Relaxed structures: In0.5625Ga0.4375As/Al0.4375Ga0.5625P0.1875Sb0.8125 on InP(001)

Each layer is strained to the substrate's lattice, and an alloy is one quasirandom cell.

Bulk Al0.4375Ga0.5625P0.1875Sb0.8125, strained in its (001) plane (7 Al, 9 Ga, 3 P and 13 Sb atoms), relaxed in r2SCAN+rVV10:
32
Lattice="8.3226 0 0 0 8.3226 0 0 0 12.2165" pbc="T T T"
Al 0.018 4.164 0.72
Al 4.139 4.162 0.731
Ga 4.01 8.315 0.846
Al 0.17 8.317 0.856
Sb 6.235 0 2.306
Sb 2.076 4.168 2.311
Sb 6.242 4.162 2.322
P 2.09 8.308 2.279
Al 2.082 1.913 3.689
Ga 2.082 6.388 3.707
Ga 6.237 2.071 3.915
Ga 6.237 6.252 3.908
Sb 0.08 2.059 5.384
Sb 4.08 2.058 5.391
Sb 0.078 6.269 5.374
Sb 4.082 6.269 5.382
Ga 3.993 4.168 6.948
Al 0.185 4.169 6.966
Ga 0.147 8.319 6.978
Ga 4.012 8.32 6.986
Sb 6.242 0.001 8.377
P 2.091 4.167 8.399
Sb 6.232 4.174 8.389
P 2.078 8.317 8.387
Al 2.083 2.073 9.668
Ga 2.082 6.251 9.698
Al 6.236 2.062 9.968
Ga 6.235 6.276 9.952
Sb 0.089 2.043 11.408
Sb 4.07 2.042 11.419
Sb 0.069 6.275 11.395
Sb 4.087 6.275 11.406

A superlattice of the two layers (11 Al, 24 As, 24 Ga, 13 In, 4 P and 20 Sb atoms), relaxed in r2SCAN:
96
Lattice="8.3226 0 0 0 8.3226 0 0 0 36.0382" pbc="T T T"
In 0.007 4.177 0.752
Ga 4.149 4.187 0.771
In 4.195 8.309 0.901
In 8.279 8.301 0.894
As 2.168 4.242 2.227
As 6.154 4.163 2.25
As 2.074 8.228 2.417
As 6.239 0.007 2.516
Ga 2.094 6.174 3.742
Ga 6.224 6.169 3.737
In 2.091 2.136 3.793
Ga 6.221 2.162 3.76
As 4.164 6.141 5.114
As 8.316 6.128 5.091
As 4.274 2.185 5.24
As 8.202 2.194 5.214
Ga 4.197 4.205 6.624
Ga 8.283 4.203 6.619
In 4.2 8.285 6.629
In 8.275 8.285 6.629
As 2.08 4.171 7.924
As 6.239 4.271 8.045
As 2.087 0.01 8.136
As 6.225 8.22 8.257
In 6.224 2.148 9.613
In 2.106 2.162 9.61
In 2.104 6.181 9.605
Ga 6.228 6.18 9.605
As 8.216 6.201 11.019
As 0.003 2.109 11.143
As 4.277 6.118 11.108
As 4.167 2.214 11.233
In 4.198 8.289 12.595
In 8.282 8.276 12.602
Ga 4.217 4.208 12.675
In 8.273 4.199 12.684
As 2.182 4.287 14.066
As 2.081 8.208 14.108
As 6.236 0.002 14.225
As 6.147 4.167 14.243
In 2.1 2.096 15.51
Ga 6.218 2.054 15.602
Ga 2.106 6.238 15.552
Ga 6.221 6.274 15.595
As 0.017 6.257 16.931
As 4.227 2.046 17.047
As 8.252 2.063 17.005
As 4.148 6.277 16.975
Al 4.194 4.179 18.293
Al 8.291 4.178 18.274
Al 0.108 8.303 18.371
Ga 4.078 8.303 18.43
Sb 2.077 4.161 19.803
P 2.074 8.311 19.763
Sb 6.247 4.178 19.929
Sb 6.256 8.303 19.919
Al 2.078 1.91 21.195
Ga 2.078 6.387 21.207
Ga 6.243 2.073 21.486
Ga 6.243 6.247 21.513
Sb 0.097 2.057 22.924
Sb 4.066 2.052 22.923
Sb 0.104 6.264 22.924
Sb 4.059 6.269 22.924
Al 0.192 4.163 24.508
Ga 3.983 4.163 24.485
Ga 0.158 8.319 24.518
Ga 4.002 8.319 24.527
Sb 6.244 0.003 25.91
P 2.089 4.162 25.94
Sb 6.234 4.173 25.926
P 2.078 8.316 25.929
Al 2.08 2.07 27.199
Ga 2.08 6.249 27.233
Al 6.242 2.06 27.508
Ga 6.24 6.278 27.492
Sb 0.101 2.031 28.949
Sb 4.061 2.039 28.939
Sb 0.079 6.279 28.943
Sb 4.081 6.27 28.935
Al 0.046 4.155 30.468
Al 4.113 4.154 30.468
Al 0.189 8.317 30.632
Ga 3.989 8.316 30.58
Sb 6.212 0.01 32.011
Sb 6.237 4.144 32.005
Sb 2.082 4.16 32.099
P 2.112 8.31 32.075
Al 2.111 1.913 33.505
Ga 2.111 6.383 33.515
Ga 6.208 2.078 33.617
Ga 6.212 6.238 33.557
Sb 0.002 6.296 35.043
Sb 0.024 2.02 35.084
Sb 4.132 2.121 35.195
Sb 4.161 6.214 35.151
